Relaxed crystal structures

YZrPd2 (Pmmn), relaxed in r2SCAN:
{"group": "Pmmn", "origin": 2, "cell": {"a": 3.542, "b": 4.505, "c": 10.348}, "sites": [["Zr", "2a", 0.25, 0.25, 0.8932], ["Y", "2b", 0.25, 0.75, 0.6159], ["Pd", "2a", 0.25, 0.25, 0.149], ["Pd", "2b", 0.25, 0.75, 0.3222]]}

Y4Pd4H (Cm), no spin, relaxed in r2SCAN:
{"group": "Cm", "cell": {"a": 7.415, "b": 8.908, "c": 5.728, "beta": 108.92}, "sites": [["Y", "2a", 0.075, 0, 0.276], ["Y", "2a", 0.5709, 0, 0.2729], ["Y", "4b", 0.9325, 0.2743, 0.7093], ["Pd", "2a", 0.1761, 0, 0.8307], ["Pd", "2a", 0.7507, 0, 0.8206], ["Pd", "4b", 0.7911, 0.2443, 0.1472], ["H", "2a", 0.384, 0, 0.5153]]}

ZrTiPd2 (Pmmn), relaxed in r2SCAN:
{"group": "Pmmn", "origin": 2, "cell": {"a": 3.16, "b": 4.367, "c": 10.142}, "sites": [["Zr", "2a", 0.25, 0.25, 0.8884], ["Ti", "2b", 0.25, 0.75, 0.602], ["Pd", "2a", 0.25, 0.25, 0.1723], ["Pd", "2b", 0.25, 0.75, 0.35]]}

ZrTiPd2 (Pmmn), no spin, relaxed in r2SCAN:
{"group": "Pmmn", "origin": 2, "cell": {"a": 3.168, "b": 4.354, "c": 10.151}, "sites": [["Zr", "2a", 0.25, 0.25, 0.1119], ["Ti", "2b", 0.25, 0.75, 0.3979], ["Pd", "2a", 0.25, 0.25, 0.8279], ["Pd", "2b", 0.25, 0.75, 0.6499]]}

ZrPd (P4/nmm), relaxed in r2SCAN:
{"group": "P4/nmm", "origin": 2, "cell": {"a": 3.443, "c": 6.307}, "sites": [["Zr", "2c", 0.25, 0.25, 0.6608], ["Pd", "2c", 0.25, 0.25, 0.1286]]}

Zr8Pd4H (P-42m), no spin, relaxed in r2SCAN:
{"group": "P-42m", "cell": {"a": 4.706, "c": 10.994}, "sites": [["Zr", "4n", 0.2571, 0.2571, 0.0978], ["Pd", "4n", 0.2484, 0.2484, 0.7474], ["Zr", "4n", 0.2508, 0.2508, 0.4072], ["H", "1a", 0, 0, 0]]}

Zr3Pd5 (P4/nmm), relaxed in r2SCAN:
{"group": "P4/nmm", "origin": 2, "cell": {"a": 3.447, "c": 23.644}, "sites": [["Zr", "2c", 0.25, 0.25, 0.0434], ["Pd", "2c", 0.25, 0.25, 0.9009], ["Pd", "2c", 0.25, 0.25, 0.1653], ["Zr", "2c", 0.25, 0.25, 0.7746], ["Pd", "2c", 0.25, 0.25, 0.2846], ["Pd", "2c", 0.25, 0.25, 0.6513], ["Zr", "2c", 0.25, 0.25, 0.4083], ["Pd", "2c", 0.25, 0.25, 0.5321]]}

ZrPd (P4/nmm), relaxed in PBEsol:
{"group": "P4/nmm", "origin": 2, "cell": {"a": 3.412, "c": 6.219}, "sites": [["Zr", "2c", 0.25, 0.25, 0.6593], ["Pd", "2c", 0.25, 0.25, 0.1284]]}

Lu3Zr4Pd8 (I4/mmm), relaxed in r2SCAN:
{"group": "I4/mmm", "cell": {"a": 3.433, "c": 48.199}, "sites": [["Lu", "2a", 0, 0, 0], ["Pd", "4e", 0, 0, 0.4641], ["Lu", "4e", 0, 0, 0.0708], ["Pd", "4e", 0, 0, 0.3927], ["Zr", "4e", 0, 0, 0.1406], ["Pd", "4e", 0, 0, 0.3323], ["Pd", "4e", 0, 0, 0.2004], ["Zr", "4e", 0, 0, 0.2712]]}

Y3Zr4Pd8 (I4/mmm), relaxed in r2SCAN:
{"group": "I4/mmm", "cell": {"a": 3.455, "c": 48.951}, "sites": [["Y", "2a", 0, 0, 0], ["Pd", "4e", 0, 0, 0.4633], ["Y", "4e", 0, 0, 0.0726], ["Pd", "4e", 0, 0, 0.3894], ["Zr", "4e", 0, 0, 0.1429], ["Pd", "4e", 0, 0, 0.3305], ["Pd", "4e", 0, 0, 0.2016], ["Zr", "4e", 0, 0, 0.2707]]}

Lu3Zr4Pd8 (I4/mmm), relaxed in r2SCAN:
{"group": "I4/mmm", "cell": {"a": 3.41, "c": 49.047}, "sites": [["Lu", "2a", 0, 0, 0], ["Pd", "4e", 0, 0, 0.4632], ["Zr", "4e", 0, 0, 0.0685], ["Pd", "4e", 0, 0, 0.4], ["Lu", "4e", 0, 0, 0.1374], ["Pd", "4e", 0, 0, 0.3262], ["Zr", "4e", 0, 0, 0.2066], ["Pd", "4e", 0, 0, 0.2659]]}

Lu3Zr4Pd8 (I4/mmm), no spin, relaxed in r2SCAN:
{"group": "I4/mmm", "cell": {"a": 3.428, "c": 48.432}, "sites": [["Lu", "2a", 0, 0, 0], ["Pd", "4e", 0, 0, 0.4646], ["Lu", "4e", 0, 0, 0.0703], ["Pd", "4e", 0, 0, 0.3916], ["Zr", "4e", 0, 0, 0.139], ["Pd", "4e", 0, 0, 0.3279], ["Zr", "4e", 0, 0, 0.2067], ["Pd", "4e", 0, 0, 0.2663]]}

Lu3Zr4Pd8 (I4mm), relaxed in r2SCAN:
{"group": "I4mm", "cell": {"a": 3.424, "c": 48.353}, "sites": [["Zr", "2a", 0, 0, 0], ["Zr", "2a", 0, 0, 0.5415], ["Pd", "2a", 0, 0, 0.0693], ["Pd", "2a", 0, 0, 0.6019], ["Zr", "2a", 0, 0, 0.1309], ["Pd", "2a", 0, 0, 0.6607], ["Pd", "2a", 0, 0, 0.1925], ["Zr", "2a", 0, 0, 0.7195], ["Pd", "2a", 0, 0, 0.2529], ["Lu", "2a", 0, 0, 0.7892], ["Pd", "2a", 0, 0, 0.3241], ["Lu", "2a", 0, 0, 0.8599], ["Pd", "2a", 0, 0, 0.3961], ["Lu", "2a", 0, 0, 0.9306], ["Pd", "2a", 0, 0, 0.4667]]}
